Relaxed structures: Ir2In2B

In Ir2In2B, every Ir atom was replaced by Cu, Pt or Au. Each began in the structure of Ir2In2B, and the atoms and the lattice relaxed within its symmetry.

Ir2In2B (Immm), relaxed in PBEsol:
{"group": "Immm", "cell": {"a": 3.299, "b": 5.555, "c": 8.558}, "sites": [["B", "2b", 0, 0.5, 0.5], ["In", "4i", 0, 0, 0.2942], ["Ir", "4g", 0, 0.2389, 0]]}

Ir2In2B (Immm), relaxed in HSE06:
{"group": "Immm", "cell": {"a": 3.291, "b": 5.588, "c": 8.586}, "sites": [["B", "2b", 0, 0.5, 0.5], ["In", "4i", 0, 0, 0.2953], ["Ir", "4g", 0, 0.2367, 0]]}

Cu2In2B (Immm), unstable to distortion according to a learned potential, relaxed in PBEsol:
{"group": "Immm", "cell": {"a": 3.638, "b": 4.907, "c": 8.369}, "sites": [["B", "2b", 0, 0.5, 0.5], ["Cu", "4g", 0, 0.2387, 0], ["In", "4i", 0, 0, 0.3062]]}

Cu2In2B (Immm), unstable to distortion according to a learned potential, relaxed in HSE06:
{"group": "Immm", "cell": {"a": 3.661, "b": 4.973, "c": 8.54}, "sites": [["B", "2b", 0, 0.5, 0.5], ["Cu", "4g", 0, 0.2371, 0], ["In", "4i", 0, 0, 0.3067]]}

Pt2In2B (Immm), unstable to distortion according to a learned potential, relaxed in PBEsol:
{"group": "Immm", "cell": {"a": 3.489, "b": 5.429, "c": 8.688}, "sites": [["B", "2b", 0, 0.5, 0.5], ["In", "4i", 0, 0, 0.2977], ["Pt", "4g", 0, 0.2406, 0]]}

Pt2In2B (Immm), unstable to distortion according to a learned potential, relaxed in HSE06:
{"group": "Immm", "cell": {"a": 3.497, "b": 5.456, "c": 8.701}, "sites": [["B", "2b", 0, 0.5, 0.5], ["In", "4i", 0, 0, 0.2985], ["Pt", "4g", 0, 0.2394, 0]]}

Au2In2B (Immm), unstable to distortion according to a learned potential, relaxed in PBEsol:
{"group": "Immm", "cell": {"a": 2.958, "b": 7.221, "c": 8.758}, "sites": [["Au", "4g", 0, 0.22, 0], ["B", "2b", 0, 0.5, 0.5], ["In", "4i", 0, 0, 0.3039]]}

Au2In2B (Immm), unstable to distortion according to a learned potential, relaxed in HSE06:
{"group": "Immm", "cell": {"a": 2.966, "b": 7.305, "c": 8.929}, "sites": [["Au", "4g", 0, 0.2159, 0], ["B", "2b", 0, 0.5, 0.5], ["In", "4i", 0, 0, 0.3065]]}

Au2In2B (Immm), held on the lattice of Ir2In2B, relaxed in r2SCAN:
{"group": "Immm", "cell": {"a": 3.316, "b": 5.599, "c": 8.59}, "sites": [["Au", "4g", 0, 0.2563, 0], ["B", "2b", 0, 0.5, 0.5], ["In", "4i", 0, 0, 0.2837]]}

Au2In2B (Immm), held on the lattice of Ir2In2B, relaxed in PBEsol:
{"group": "Immm", "cell": {"a": 3.298, "b": 5.555, "c": 8.558}, "sites": [["Au", "4g", 0, 0.256, 0], ["B", "2b", 0, 0.5, 0.5], ["In", "4i", 0, 0, 0.2835]]}

Au2In2B (Immm), held on the lattice of Ir2In2B, relaxed in HSE06:
{"group": "Immm", "cell": {"a": 3.291, "b": 5.586, "c": 8.587}, "sites": [["Au", "4g", 0, 0.2567, 0], ["B", "2b", 0, 0.5, 0.5], ["In", "4i", 0, 0, 0.2837]]}
